Relaxed structures: Fm-3m YB12(110) on I222 Ag2BaSnS4(100)

3 cells of YB12(110) on 2 of Ag2BaSnS4(100), with [001] along [010]; the film is strained by +1.8% and −4.5% in the plane and +1.1% along its normal. The learned potential PET-MAD placed the film on the substrate, for up to three pairs of terminations. DFT then relaxed up to 6 Å on each side of the interface, with the rest of the substrate held and the rest of the film rigid, and the same atoms of each slab alone.

The interface (28 Ag, 144 B, 14 Ba, 56 S, 14 Sn and 12 Y atoms), relaxed in r2SCAN+rVV10:
268
Lattice="7.1502 0 0 0 16.1786 0 0 0 48" pbc="T T F"
S 4.952 1.542 6.59
S 2.196 6.558 6.584
S 4.952 9.632 6.59
S 2.196 14.647 6.584
Sn 3.574 0.003 7.774
Sn 3.574 8.092 7.774
Ag 6.948 1.439 8.082
Ba 3.572 4.049 8.144
Ag 0.205 6.648 8.084
Ag 6.948 9.528 8.082
Ba 3.572 12.138 8.144
Ag 0.205 14.737 8.084
S 2.067 1.328 9.207
S 5.077 6.768 9.209
S 2.067 9.417 9.207
S 5.077 14.857 9.209
S 5.689 2.674 10.101
S 1.454 5.421 10.104
S 5.689 10.764 10.101
S 1.454 13.51 10.104
Ag 3.514 1.654 11.345
Ag 3.631 6.452 11.342
Ag 3.514 9.743 11.345
Ag 3.631 14.541 11.342
Sn 7.149 4.045 11.398
Sn 7.149 12.134 11.398
Ba 0 0.001 11.502
Ba 0 8.091 11.502
S 1.391 2.666 12.803
S 5.759 5.423 12.803
S 1.391 10.755 12.803
S 5.759 13.513 12.803
S 4.966 1.379 13.445
S 2.184 6.71 13.445
S 4.966 9.468 13.445
S 2.184 14.8 13.445
Sn 3.575 0 14.835
Ag 0 2.521 14.835
Ba 3.575 4.045 14.835
Ag 0 5.568 14.835
Sn 3.575 8.089 14.835
Ag 0 10.611 14.835
Ba 3.575 12.134 14.835
Ag 0 13.657 14.835
S 2.184 1.379 16.226
S 4.966 6.71 16.226
S 2.184 9.468 16.226
S 4.966 14.8 16.226
S 5.759 2.666 16.868
S 1.391 5.423 16.868
S 5.759 10.755 16.868
S 1.391 13.513 16.868
Ba 0 0 18.258
Ag 3.575 1.523 18.258
Sn 0 4.045 18.258
Ag 3.575 6.566 18.258
Ba 0 8.089 18.258
Ag 3.575 9.613 18.258
Sn 0 12.134 18.258
Ag 3.575 14.655 18.258
S 1.391 2.666 19.648
S 5.759 5.423 19.648
S 1.391 10.755 19.648
S 5.759 13.513 19.648
S 4.966 1.379 20.29
S 2.184 6.71 20.29
S 4.966 9.468 20.29
S 2.184 14.8 20.29
Sn 3.575 0 21.681
Ag 0 2.521 21.681
Ba 3.575 4.045 21.681
Ag 0 5.568 21.681
Sn 3.575 8.089 21.681
Ag 0 10.611 21.681
Ba 3.575 12.134 21.681
Ag 0 13.657 21.681
S 2.184 1.379 23.071
S 4.966 6.71 23.071
S 2.184 9.468 23.071
S 4.966 14.8 23.071
S 5.759 2.666 23.713
S 1.391 5.423 23.713
S 5.759 10.755 23.713
S 1.391 13.513 23.713
Ba 0.036 0.092 25.105
Sn 0.004 4.046 25.107
Ag 3.516 6.509 25.087
Ba 7.094 8.037 25.131
Ag 3.556 9.49 25.111
Sn 0.027 12.106 25.084
Ag 3.52 14.845 25.087
Ag 3.55 1.738 25.167
S 5.637 5.393 26.377
S 5.843 13.641 26.373
S 1.402 2.701 26.511
S 1.194 10.662 26.596
S 2.127 6.664 27.119
S 5.027 1.652 27.214
S 4.739 9.266 27.242
S 2.375 14.993 27.259
Ba 3.606 12.189 27.911
Ag 0.047 5.593 28.316
Ag 0.022 14.248 28.359
Ag 6.533 10.47 28.525
Ba 3.529 4.176 28.611
Ag 7.011 2.791 28.662
Sn 4.013 0.077 28.785
Sn 2.958 8.306 28.801
S 1.95 1.178 29.76
S 4.874 6.77 29.792
B 0.381 4.462 30.347
S 2.058 11.02 30.306
B 6.914 15.172 30.313
B 0.503 6.106 30.435
B 0.297 11.463 30.353
B 5.886 13.834 30.438
S 4.013 14.365 30.502
B 6.159 0.387 30.566
B 6.443 7.255 30.838
B 6.157 10.564 30.818
B 0.914 0.095 31.036
B 6.334 3.436 30.959
B 6.266 12.388 31.144
B 6.295 1.832 31.292
B 1.471 5.179 31.325
B 6.575 8.894 31.319
B 0.786 10.062 31.441
B 4.911 6.069 31.588
B 5.504 15.222 31.566
B 5.058 4.315 31.688
B 5.112 0.741 31.873
Y 1.84 7.751 31.909
B 5.148 9.76 31.919
Y 1.465 13.404 31.904
B 5.091 11.496 32.019
Y 1.64 2.627 32.05
B 6.073 6.931 32.827
B 3.803 12.319 32.825
B 1.41 16.143 32.791
B 4.045 1.548 32.918
B 4.117 3.486 32.927
B 4.139 6.93 32.931
B 4.127 8.86 32.944
B 6.367 12.479 32.929
B 6.206 14.235 32.936
B 6.141 1.62 33.047
B 6.076 3.487 32.959
B 1.567 5.199 32.989
B 1.39 10.256 33.035
B 6.066 8.885 33.106
B 3.692 13.943 33.16
B 2.767 0.721 33.744
B 0.195 6.092 33.74
B 2.531 11.506 33.728
B 2.583 15.09 33.719
B 0.214 0.732 33.844
B 0.205 4.33 33.809
B 2.849 4.311 33.829
B 2.862 6.082 33.823
B 2.84 9.698 33.809
B 0.434 11.58 33.766
B 0.329 15.09 33.761
B 5.076 13.3 33.885
B 5.065 2.53 33.976
B 5.102 7.838 33.975
B 0.087 9.794 34.037
B 1.497 7.041 34.504
B 1.481 8.827 34.486
B 1.51 1.655 34.636
B 1.517 3.402 34.599
Y 5.038 10.722 34.653
Y 5.056 15.931 34.677
Y 5.088 5.204 34.806
B 1.505 12.442 34.812
B 1.485 14.167 34.791
B 0.294 0.731 35.621
B 2.712 0.733 35.589
B 5.077 2.506 35.628
B 0.315 4.289 35.617
B 2.707 4.299 35.619
B 0.332 6.148 35.591
B 2.671 6.156 35.62
B 5.083 7.883 35.63
B 2.696 9.672 35.602
B 0.247 11.448 35.588
B 2.73 11.479 35.609
B 5.081 13.29 35.588
B 0.247 15.109 35.614
B 2.739 15.119 35.613
B 0.33 9.654 35.703
B 3.914 1.58 36.522
B 6.241 1.576 36.519
B 3.919 3.434 36.509
B 6.242 3.429 36.52
B 1.504 5.204 36.523
B 3.914 6.973 36.522
B 6.241 6.969 36.519
B 3.919 8.827 36.509
B 6.242 8.822 36.52
B 1.504 10.597 36.523
B 3.914 12.366 36.522
B 6.241 12.362 36.519
B 3.919 14.22 36.509
B 6.242 14.215 36.52
B 1.504 15.99 36.523
Y 1.5 2.502 37.382
Y 1.5 7.895 37.382
Y 1.5 13.288 37.382
B 5.085 0.664 37.538
B 5.085 6.057 37.538
B 5.085 11.45 37.538
B 5.084 4.33 37.55
B 5.084 9.723 37.55
B 5.084 15.116 37.55
B 1.494 5.215 38.168
B 1.494 10.608 38.168
B 1.494 16.001 38.168
B 3.815 1.602 38.336
B 6.368 1.613 38.332
B 3.788 3.384 38.307
B 6.386 3.399 38.332
B 3.815 6.995 38.336
B 6.368 7.006 38.332
B 3.788 8.777 38.307
B 6.386 8.792 38.332
B 3.815 12.388 38.336
B 6.368 12.399 38.332
B 3.788 14.169 38.307
B 6.386 14.185 38.332
B 2.527 4.258 39.132
B 2.527 9.651 39.132
B 2.527 15.044 39.132
B 0.454 0.734 39.189
B 2.558 0.717 39.179
B 5.102 2.537 39.185
B 0.466 4.288 39.177
B 0.454 6.127 39.189
B 2.558 6.11 39.179
B 5.102 7.93 39.185
B 0.466 9.681 39.177
B 0.454 11.52 39.189
B 2.558 11.502 39.179
B 5.102 13.322 39.185
B 0.466 15.074 39.177
Y 5.116 5.223 40.107
Y 5.116 10.616 40.107
Y 5.116 16.008 40.107
B 1.378 1.662 40.313
B 1.409 3.351 40.313
B 1.378 7.055 40.313
B 1.409 8.744 40.313
B 1.378 12.448 40.313
B 1.409 14.137 40.313
B 4.933 2.498 40.856
B 4.933 7.891 40.856
B 4.933 13.283 40.856
B 2.557 4.444 41.022
B 2.557 9.837 41.022
B 2.557 15.23 41.022
B 2.562 0.68 41.115
B 2.562 6.073 41.115
B 2.562 11.466 41.115
B 3.651 3.329 41.358
B 3.651 8.722 41.358
B 3.651 14.115 41.358
B 3.787 1.671 41.507
B 3.787 7.064 41.507
B 3.787 12.457 41.507

The strained slab of Fm-3m YB12(110) alone (144 B and 12 Y atoms), relaxed in r2SCAN+rVV10:
156
Lattice="7.1502 0 0 0 16.1786 0 0 0 25.6" pbc="T T F"
B 0.316 15.426 7.415
B 0.328 0.885 7.486
B 0.447 11.624 7.534
B 5.982 0.018 7.603
B 6.093 5.511 7.817
B 6.207 14.381 7.814
B 6.313 2.001 7.944
B 6.204 10.795 7.891
B 6.337 12.662 7.912
B 6.443 3.789 7.994
B 6.257 7.195 8.017
B 1.513 0.028 8.127
B 6.509 8.935 8.105
B 0.688 10.17 8.059
B 0.507 4.958 8.379
B 5.046 1.006 8.637
B 5.057 4.547 8.738
B 5.124 9.833 8.7
B 5.016 15.303 8.665
B 5.027 6.349 8.803
B 5.076 11.738 8.808
Y 1.575 13.636 8.83
Y 1.593 2.592 8.941
Y 1.617 7.987 8.985
B 1.506 5.319 9.711
B 1.435 10.532 9.724
B 3.875 12.57 9.675
B 1.653 0.005 9.793
B 4.031 1.786 9.77
B 6.275 1.807 9.819
B 4.019 3.63 9.754
B 6.274 3.612 9.832
B 3.923 7.177 9.767
B 6.333 7.248 9.835
B 4.067 9.012 9.77
B 6.426 12.64 9.775
B 4.014 14.396 9.756
B 6.265 14.39 9.787
B 6.151 9.024 9.947
B 2.593 11.717 10.523
B 2.783 4.459 10.63
B 2.708 6.301 10.597
B 2.816 9.863 10.617
B 0.483 11.738 10.598
B 0.338 15.273 10.65
B 0.334 0.91 10.656
B 2.836 0.923 10.685
B 0.29 4.49 10.702
B 0.359 6.341 10.664
B 5.126 13.42 10.71
B 2.823 15.252 10.693
B 5.125 2.679 10.774
B 5.089 8.002 10.796
B 0.2 9.909 10.793
B 1.558 1.824 11.549
B 1.54 8.982 11.522
Y 5.093 10.844 11.528
Y 5.142 16.166 11.498
B 1.55 3.552 11.56
Y 5.102 5.396 11.559
B 1.547 7.244 11.585
B 1.563 12.636 11.623
B 1.556 14.36 11.594
B 5.124 2.685 12.444
B 2.762 6.285 12.448
B 2.782 9.884 12.435
B 0.312 11.659 12.443
B 2.771 11.67 12.445
B 5.123 13.442 12.416
B 0.329 0.89 12.458
B 2.779 0.891 12.468
B 0.318 4.469 12.485
B 2.778 4.48 12.454
B 0.323 6.282 12.471
B 5.115 8.05 12.455
B 0.315 9.871 12.507
B 0.308 15.264 12.462
B 2.795 15.272 12.476
B 3.962 3.603 13.346
B 3.962 8.995 13.346
B 3.962 14.388 13.346
B 3.957 1.749 13.359
B 6.284 1.745 13.356
B 6.285 3.598 13.357
B 1.547 5.373 13.361
B 3.957 7.141 13.359
B 6.284 7.138 13.356
B 6.285 8.991 13.357
B 1.547 10.766 13.361
B 3.957 12.534 13.359
B 6.284 12.531 13.356
B 6.285 14.383 13.357
B 1.547 16.159 13.361
Y 1.543 2.671 14.219
Y 1.543 8.064 14.219
Y 1.543 13.457 14.219
B 5.129 0.833 14.376
B 5.127 4.499 14.388
B 5.129 6.226 14.376
B 5.127 9.892 14.388
B 5.129 11.619 14.376
B 5.127 15.285 14.388
B 1.537 5.384 15.005
B 1.537 10.777 15.005
B 1.537 16.17 15.005
B 3.832 3.553 15.144
B 3.832 8.945 15.144
B 3.832 14.338 15.144
B 3.858 1.771 15.173
B 6.411 1.782 15.17
B 6.429 3.568 15.17
B 3.858 7.164 15.173
B 6.411 7.174 15.17
B 6.429 8.961 15.17
B 3.858 12.557 15.173
B 6.411 12.567 15.17
B 6.429 14.354 15.17
B 0.497 0.903 16.027
B 2.601 0.886 16.016
B 5.145 2.705 16.023
B 2.57 4.427 15.97
B 0.509 4.457 16.014
B 0.497 6.296 16.027
B 2.601 6.278 16.016
B 5.145 8.098 16.023
B 0.509 9.85 16.014
B 2.57 9.82 15.97
B 0.497 11.688 16.027
B 2.601 11.671 16.016
B 5.145 13.491 16.023
B 0.509 15.243 16.014
B 2.57 15.213 15.97
Y 5.159 -0.001 16.945
Y 5.159 5.391 16.945
Y 5.159 10.784 16.945
B 1.421 1.831 17.151
B 1.452 3.52 17.151
B 1.421 7.223 17.151
B 1.452 8.913 17.151
B 1.421 12.616 17.151
B 1.452 14.306 17.151
B 4.976 2.666 17.693
B 4.976 8.059 17.693
B 4.976 13.452 17.693
B 2.6 4.613 17.859
B 2.6 10.006 17.859
B 2.6 15.399 17.859
B 2.605 0.849 17.953
B 2.605 6.242 17.953
B 2.605 11.634 17.953
B 3.695 3.498 18.195
B 3.695 8.891 18.195
B 3.695 14.284 18.195
B 3.83 1.84 18.344
B 3.83 7.233 18.344
B 3.83 12.626 18.344
